Relaxed structures from a DFT study of As on Si's site next to Ge on Si's site in SiO2 (P3221)

They can include metastable forms, forms that only their symmetry keeps from distorting, and reference structures, such as a clean host or a free molecule. Many lattices were held, and may come from another functional. Learned potentials proposed many of the starting structures, and made any amorphous part.

A supercell with the defect (1 As, 1 Ge, 96 O and 46 Si atoms, net moment 1 μB), relaxed in HSE06:
144
Lattice="-12.2981 4.2602 0 -2.4596 -12.7805 0 7.3788 4.2602 10.8321" pbc="T T T"
Si -3.618 -6.26 0.026
Si -13.421 -6.244 0.015
Si -11.019 -2.002 0.009
O -4.594 -10.287 0.633
O -11.946 -5.936 0.615
O -4.643 -1.796 0.649
O -9.56 -1.739 0.636
O -12.004 2.479 0.643
O -7.08 2.462 0.635
O -9.571 -7.206 0.72
O -7.157 -6.033 0.696
O -2.186 -5.997 0.712
O -4.663 -6.766 1.145
O -7.109 -2.543 1.126
O -2.173 -2.497 1.146
O -2.122 -10.981 1.188
O -12.016 -2.49 1.18
O -9.542 1.747 1.16
O -4.604 1.812 1.168
Si -3.593 -10.764 1.807
As -10.807 -6.457 1.816
Si -6.105 -6.522 1.816
Si -8.558 -2.289 1.776
Si -3.619 -2.257 1.807
Si -10.994 1.997 1.804
Si -6.071 2.003 1.802
Si -1.158 -6.495 1.854
O -11.537 -7.938 2.332
O -9.108 -3.697 2.354
O -6.559 0.602 2.434
O -6.597 -7.905 2.476
O -1.677 -7.874 2.497
O -4.125 -3.629 2.48
O 0.793 -3.633 2.475
O -1.647 0.635 2.456
O -8.44 -1.182 2.949
O -3.532 -1.116 2.946
O -3.55 -9.641 2.964
O -6.006 -5.394 2.963
O -1.064 -5.38 3.017
O 1.378 -1.13 2.953
O -6.029 3.126 2.965
O -11.345 -5.364 3.222
Si -7.554 -8.516 3.62
Si -2.616 -8.517 3.637
Si -5.073 -4.261 3.621
Si -0.167 -4.2 3.641
Si -7.513 -0.021 3.577
Si -2.606 0.025 3.603
Si -9.971 4.272 3.569
Ge -10.116 -4.207 3.674
O -8.493 -7.343 4.224
O -1.13 -3.039 4.204
O -11 -2.849 4.228
O -8.446 1.137 4.195
O 1.411 1.14 4.246
O -3.556 1.171 4.221
O -3.562 -7.387 4.285
O -6.021 -3.131 4.264
O -8.975 3.662 4.681
O -1.702 -9.155 4.802
O -4.148 -4.886 4.784
O -6.6 -0.627 4.76
O -1.696 -0.573 4.797
O -4.185 3.646 4.801
O -9.058 -4.834 4.891
O 0.727 -4.709 4.89
Si -8.491 2.274 5.339
Si -8.551 -6.265 5.434
Si -3.624 -6.26 5.436
Si -6.095 -2.005 5.416
Si -1.18 -1.969 5.413
Si 1.304 2.244 5.417
Si -3.629 2.259 5.41
Si 1.282 -6.101 5.48
O -7.043 2.489 6.006
O -2.17 2.485 6.05
O -7.085 -6.062 6.061
O -2.165 -6.018 6.072
O -4.644 -1.762 6.063
O 0.276 -1.774 6.072
O -9.544 -1.668 6.101
O 2.739 2.501 6.101
O 2.786 -2.446 6.49
O 0.283 1.706 6.548
O -4.618 -6.748 6.607
O 0.31 -6.707 6.615
O -7.105 -2.49 6.575
O -2.187 -2.495 6.555
O -4.612 1.735 6.577
O -7.093 5.976 6.577
Si -6.081 -6.519 7.236
Si -1.159 -6.499 7.236
Si -3.633 -2.257 7.217
Si 1.341 -2.289 7.169
Si -8.547 -2.231 7.239
Si -6.074 1.998 7.199
Si -1.161 1.98 7.205
Si 3.759 1.983 7.237
O 0.949 -3.748 7.747
O -1.66 -7.879 7.887
O 3.212 -7.874 7.86
O -4.143 -3.636 7.87
O -6.61 0.63 7.854
O -1.685 0.621 7.89
O 3.241 0.597 7.866
O -4.122 4.882 7.891
O -6.015 3.129 8.348
O -1.066 3.117 8.343
O -6.037 -5.374 8.372
O -1.069 -5.361 8.376
O 3.851 -5.404 8.424
O 1.415 -1.211 8.372
O -3.562 -1.134 8.372
O 3.851 3.101 8.396
Si -0.027 -4.265 8.925
Si 2.311 -8.521 9.03
Si -5.07 -4.266 9.03
Si -7.507 0.007 9.041
Si -2.631 -0.005 9.038
Si 2.314 -0.041 9.019
Si -0.14 4.242 9.02
Si -5.086 4.258 9.022
O -0.842 -2.971 9.403
O 1.367 -7.397 9.693
O -5.978 -3.126 9.713
O 3.867 -3.117 9.702
O -3.565 1.132 9.689
O 1.363 1.091 9.658
O -6.023 5.4 9.66
O -1.092 5.355 9.682
O -4.136 -4.929 10.157
O 0.827 -4.874 10.15
O -6.554 -0.61 10.184
O -1.723 -0.649 10.211
O 3.249 -0.627 10.194
O -4.176 3.628 10.193
O 0.792 3.597 10.164
O 5.724 3.646 10.179
Si -1.121 -2.064 10.694
Si 1.323 -6.251 10.828
Si 1.293 2.215 10.816
Si 6.218 2.256 10.824
Si -1.157 6.489 10.827
